Relaxed surfaces of Hf3As4Ge2 (Pnma)

Miller indices refer to the conventional cell with roughly a = 6.8 Å, b = 11.1 Å, c = 9.0 Å. A slab's termination, or an adsorbate's site, needn't be the most stable one. Unless it was free, the lattice is the bulk crystal's, which may come from another functional.

A (101) slab (32 As, 16 Ge and 24 Hf atoms), relaxed in RPBE:
72
Lattice="11.0414 0 0 0 11.488 0 0 0 25.4213" pbc="T T F"
As 0.915 4.008 7.531
As 4.605 4.008 7.531
As 8.281 3.996 7.505
Hf 2.76 2.145 7.921
Hf 6.439 2.132 7.914
Hf 10.123 2.132 7.914
As 2.76 10.812 8.526
As 6.425 10.69 8.557
As 10.138 10.69 8.557
Ge 0.909 7.487 8.795
Ge 4.612 7.487 8.795
As 8.281 7.403 8.897
Hf 6.45 5.17 9.324
Hf 10.112 5.17 9.324
Hf 2.76 5.142 9.368
Ge 0.899 0.838 9.571
Ge 4.622 0.838 9.571
As 8.281 0.912 9.601
As 2.76 2.567 10.515
Ge 6.426 2.629 10.562
Ge 10.136 2.629 10.562
As 2.76 7.62 10.575
Hf 0.922 9.798 10.631
Hf 4.599 9.798 10.631
Hf 8.281 9.821 10.595
Ge 6.424 7.627 10.689
Ge 10.138 7.627 10.689
As 8.281 4.471 11.357
As 0.882 4.584 11.367
As 4.639 4.584 11.367
Hf 8.281 1.517 12.424
Hf 0.928 1.556 12.38
Hf 4.593 1.556 12.38
As 6.419 10.934 12.422
As 10.143 10.934 12.422
As 2.76 10.945 12.459
Hf 6.448 5.923 13.041
Hf 10.114 5.923 13.041
Hf 2.76 5.962 12.997
As 0.898 8.033 12.999
As 4.622 8.033 12.999
As 8.281 8.022 12.962
As 6.403 2.894 14.054
As 10.159 2.894 14.054
As 2.76 3.007 14.065
Ge 0.904 11.339 14.732
Ge 4.617 11.339 14.732
Hf 2.76 9.146 14.826
Hf 6.443 9.169 14.79
Hf 10.119 9.169 14.79
As 8.281 11.347 14.846
Ge 0.905 4.849 14.859
Ge 4.616 4.849 14.859
As 8.281 4.912 14.906
As 2.76 6.566 15.82
Ge 6.419 6.64 15.85
Ge 10.143 6.64 15.85
Hf 0.929 2.308 16.098
Hf 4.592 2.308 16.098
Hf 8.281 2.337 16.054
As 2.76 0.075 16.524
Ge 6.429 11.48 16.627
Ge 10.133 11.48 16.627
As 8.281 8.155 16.896
As 0.904 8.276 16.864
As 4.617 8.276 16.864
Hf 0.918 5.347 17.507
Hf 4.602 5.347 17.507
Hf 8.281 5.333 17.5
As 2.76 3.482 17.916
As 6.436 3.471 17.891
As 10.126 3.471 17.891

A (101) slab with H added as an adsorbate (32 As, 16 Ge, 1 H and 24 Hf atoms), relaxed in RPBE with the first 47 atoms held:
73
Lattice="11.0414 0 0 0 11.488 0 0 0 25.4213" pbc="T T F"
As 0.915 4.008 6.281
As 4.605 4.008 6.281
As 8.281 3.996 6.255
Hf 2.76 2.145 6.671
Hf 6.439 2.132 6.664
Hf 10.123 2.132 6.664
As 6.425 10.69 7.307
As 10.138 10.69 7.307
As 2.76 10.812 7.276
Ge 0.909 7.487 7.545
Ge 4.612 7.487 7.545
As 8.281 7.403 7.647
Hf 2.76 5.142 8.118
Hf 6.45 5.17 8.074
Hf 10.112 5.17 8.074
Ge 0.899 0.838 8.321
Ge 4.622 0.838 8.321
As 8.281 0.912 8.351
As 2.76 2.567 9.265
Ge 6.426 2.629 9.312
Ge 10.136 2.629 9.312
As 2.76 7.62 9.325
Hf 8.281 9.821 9.345
Ge 6.424 7.627 9.439
Ge 10.138 7.627 9.439
Hf 0.922 9.798 9.381
Hf 4.599 9.798 9.381
As 8.281 4.471 10.107
As 0.882 4.584 10.117
As 4.639 4.584 10.117
Hf 0.928 1.556 11.13
Hf 4.593 1.556 11.13
Hf 8.281 1.517 11.174
As 2.76 10.945 11.209
As 6.419 10.934 11.172
As 10.143 10.934 11.172
Hf 2.76 5.962 11.747
As 0.898 8.033 11.749
As 4.622 8.033 11.749
As 8.281 8.022 11.712
Hf 6.448 5.923 11.791
Hf 10.114 5.923 11.791
As 6.403 2.894 12.804
As 10.159 2.894 12.804
As 2.76 3.007 12.815
Ge 0.904 11.339 13.482
Ge 4.617 11.339 13.482
Hf 2.76 9.16 13.543
Hf 6.44 9.164 13.531
Hf 10.122 9.164 13.532
Ge 0.908 4.847 13.635
Ge 4.612 4.847 13.635
As 8.281 11.349 13.614
As 8.281 4.91 13.681
As 2.76 6.574 14.508
Ge 6.385 6.637 14.633
Ge 10.178 6.637 14.633
Hf 0.921 2.293 14.843
Hf 4.6 2.293 14.843
Hf 8.281 2.361 14.834
As 2.76 0.053 15.258
Ge 6.423 11.464 15.39
Ge 10.14 11.464 15.39
As 8.281 8.124 15.649
As 0.921 8.311 15.575
As 4.6 8.312 15.574
Hf 8.281 5.328 16.29
Hf 1.107 5.402 16.338
Hf 4.414 5.402 16.338
As 2.761 3.336 16.574
As 6.393 3.524 16.642
As 10.169 3.524 16.642
H 2.761 6.089 17.35

A (101) slab with H added as an adsorbate (32 As, 16 Ge, 1 H and 24 Hf atoms), relaxed in RPBE with the first 47 atoms held:
73
Lattice="11.0414 0 0 0 11.488 0 0 0 25.4213" pbc="T T F"
As 0.915 4.008 6.281
As 4.605 4.008 6.281
As 8.281 3.996 6.255
Hf 2.76 2.145 6.671
Hf 6.439 2.132 6.664
Hf 10.123 2.132 6.664
As 6.425 10.69 7.307
As 10.138 10.69 7.307
As 2.76 10.812 7.276
Ge 0.909 7.487 7.545
Ge 4.612 7.487 7.545
As 8.281 7.403 7.647
Hf 2.76 5.142 8.118
Hf 6.45 5.17 8.074
Hf 10.112 5.17 8.074
Ge 0.899 0.838 8.321
Ge 4.622 0.838 8.321
As 8.281 0.912 8.351
As 2.76 2.567 9.265
Ge 6.426 2.629 9.312
Ge 10.136 2.629 9.312
As 2.76 7.62 9.325
Hf 8.281 9.821 9.345
Ge 6.424 7.627 9.439
Ge 10.138 7.627 9.439
Hf 0.922 9.798 9.381
Hf 4.599 9.798 9.381
As 8.281 4.471 10.107
As 0.882 4.584 10.117
As 4.639 4.584 10.117
Hf 0.928 1.556 11.13
Hf 4.593 1.556 11.13
Hf 8.281 1.517 11.174
As 2.76 10.945 11.209
As 6.419 10.934 11.172
As 10.143 10.934 11.172
Hf 2.76 5.962 11.747
As 0.898 8.033 11.749
As 4.622 8.033 11.749
As 8.281 8.022 11.712
Hf 6.448 5.923 11.791
Hf 10.114 5.923 11.791
As 6.403 2.894 12.804
As 10.159 2.894 12.804
As 2.76 3.007 12.815
Ge 0.904 11.339 13.482
Ge 4.617 11.339 13.482
Hf 6.444 9.168 13.504
Hf 10.117 9.155 13.539
Ge 0.901 4.85 13.628
Ge 4.625 4.844 13.638
Hf 2.762 9.145 13.569
As 8.282 11.33 13.599
As 8.27 4.914 13.689
Ge 6.424 6.638 14.536
As 2.793 6.57 14.605
Ge 10.104 6.62 14.631
Hf 4.572 2.29 14.838
Hf 8.298 2.325 14.796
Hf 0.928 2.322 14.88
As 2.753 0.067 15.271
Ge 6.424 11.442 15.382
Ge 10.143 11.466 15.378
As 8.26 8.175 15.612
As 0.916 8.263 15.603
As 4.63 8.288 15.585
Hf 0.925 5.34 16.291
Hf 4.792 5.389 16.357
Hf 8.076 5.375 16.352
As 6.432 3.303 16.551
As 10.085 3.528 16.639
As 2.801 3.527 16.67
H 6.437 6.054 17.393
